Relaxed surfaces of YIr2Si2 (I4/mmm)

Miller indices refer to the conventional cell with roughly a = 4.0 Å, c = 10.0 Å. A slab's termination, or an adsorbate's site, needn't be the most stable one. Unless it was free, the lattice is the bulk crystal's, which may come from another functional.

A (001) slab (4 Ir, 4 Si and 2 Y atoms), relaxed in r2SCAN with the first 5 atoms held:
10
Lattice="4.0633 0 0 0 4.0633 0 0 0 24.0165" pbc="T T F"
Y 0 0 6.654
Si 2.032 2.032 7.523
Ir 2.032 0 8.883
Ir 0 2.032 8.883
Si 0 0 10.15
Y 2.032 2.032 11.298
Si 0 0 12.596
Ir 2.032 0 13.795
Ir 0 2.032 13.795
Si 2.032 2.032 14.993

A (001) slab (4 Ir, 4 Si and 2 Y atoms), relaxed in r2SCAN with the first 5 atoms held:
10
Lattice="4.0633 0 0 0 4.0633 0 0 0 24.0165" pbc="T T F"
Si 2.032 2.032 6.518
Ir 2.032 0 7.717
Ir 0 2.032 7.717
Si 0 0 8.934
Y 2.032 2.032 10.15
Si 0 0 11.336
Ir 2.032 0 12.626
Ir 0 2.032 12.626
Si 2.032 2.032 13.983
Y 0 0 14.847

A (001) slab with CO added as an adsorbate (1 C, 16 Ir, 1 O, 16 Si and 8 Y atoms), relaxed in r2SCAN with the first 20 atoms held:
42
Lattice="8.1267 0 0 0 8.1267 0 0 0 24.0165" pbc="T T F"
Si 2.032 2.032 6.518
Si 6.095 2.032 6.518
Si 2.032 6.095 6.518
Si 6.095 6.095 6.518
Ir 2.032 0 7.717
Ir 6.095 0 7.717
Ir 0 2.032 7.717
Ir 4.063 2.032 7.717
Ir 2.032 4.063 7.717
Ir 6.095 4.063 7.717
Ir 0 6.095 7.717
Ir 4.063 6.095 7.717
Si 0 0 8.934
Si 4.063 0 8.934
Si 0 4.063 8.934
Si 4.063 4.063 8.934
Y 2.032 2.032 10.15
Y 6.095 2.032 10.15
Y 2.032 6.095 10.15
Y 6.095 6.095 10.15
Si 4.102 4.08 11.356
Si 8.088 4.07 11.356
Si 4.102 8.111 11.356
Si 8.088 8.12 11.356
Ir 2.026 4.119 12.543
Ir 2.026 8.071 12.543
Ir 4.086 2.032 12.597
Ir 8.098 2.032 12.607
Ir 0.002 6.095 12.641
Ir 6.096 4.072 12.678
Ir 4.055 6.095 12.667
Ir 6.096 8.118 12.678
Si 2.047 2.032 13.708
Si 6.078 2.032 14.007
Si 2.021 6.095 14.033
Si 6.102 6.095 14.047
Y 3.94 0.118 14.935
Y 3.94 3.946 14.935
Y 0.168 0.24 15.039
Y 0.168 3.823 15.039
C 2.105 2.032 15.586
O 0.817 2.032 16.245

A (001) slab with CO added as an adsorbate (1 C, 16 Ir, 1 O, 16 Si and 8 Y atoms), relaxed in r2SCAN with the first 20 atoms held:
42
Lattice="8.1267 0 0 0 8.1267 0 0 0 24.0165" pbc="T T F"
Si 2.032 2.032 6.518
Si 6.095 2.032 6.518
Si 2.032 6.095 6.518
Si 6.095 6.095 6.518
Ir 2.032 0 7.717
Ir 6.095 0 7.717
Ir 0 2.032 7.717
Ir 4.063 2.032 7.717
Ir 2.032 4.063 7.717
Ir 6.095 4.063 7.717
Ir 0 6.095 7.717
Ir 4.063 6.095 7.717
Si 0 0 8.934
Si 4.063 0 8.934
Si 0 4.063 8.934
Si 4.063 4.063 8.934
Y 2.032 2.032 10.15
Y 6.095 2.032 10.15
Y 2.032 6.095 10.15
Y 6.095 6.095 10.15
Si 8.083 8.083 11.341
Si 4.079 4.079 11.356
Si 8.117 4.101 11.357
Si 4.101 8.117 11.357
Ir 8.072 2.022 12.532
Ir 2.022 8.072 12.532
Ir 4.083 2.031 12.628
Ir 2.031 4.083 12.628
Ir 6.095 0.003 12.674
Ir 6.1 4.062 12.651
Ir 0.003 6.095 12.674
Ir 4.062 6.1 12.651
Si 1.987 1.987 13.697
Si 6.094 2.042 14.029
Si 2.042 6.094 14.029
Si 6.103 6.103 14.04
Y 3.929 0.152 14.943
Y 0.152 3.929 14.943
Y 0.184 0.184 15
Y 4.044 4.044 14.976
C 1.792 1.792 15.636
O 2.684 2.684 16.153

A (001) slab (16 Ir, 16 Si and 8 Y atoms), relaxed in r2SCAN with the first 20 atoms held:
40
Lattice="8.1267 0 0 0 8.1267 0 0 0 24.0165" pbc="T T F"
Si 2.032 2.032 6.518
Si 6.095 2.032 6.518
Si 2.032 6.095 6.518
Si 6.095 6.095 6.518
Ir 2.032 0 7.717
Ir 6.095 0 7.717
Ir 0 2.032 7.717
Ir 4.063 2.032 7.717
Ir 2.032 4.063 7.717
Ir 6.095 4.063 7.717
Ir 0 6.095 7.717
Ir 4.063 6.095 7.717
Si 0 0 8.934
Si 4.063 0 8.934
Si 0 4.063 8.934
Si 4.063 4.063 8.934
Y 2.032 2.032 10.15
Y 6.095 2.032 10.15
Y 2.032 6.095 10.15
Y 6.095 6.095 10.15
Si 0 0 11.336
Si 4.063 0 11.336
Si 0 4.063 11.336
Si 4.063 4.063 11.336
Ir 2.032 0 12.628
Ir 6.095 0 12.628
Ir 0 2.032 12.628
Ir 4.063 2.032 12.629
Ir 2.032 4.063 12.628
Ir 6.095 4.063 12.628
Ir 0 6.095 12.628
Ir 4.063 6.095 12.628
Si 2.031 2.032 13.983
Si 6.095 2.032 13.983
Si 2.031 6.095 13.984
Si 6.095 6.095 13.982
Y 0 0 14.849
Y 0 4.063 14.849
Y 4.064 4.064 14.849
Y 4.064 8.126 14.849
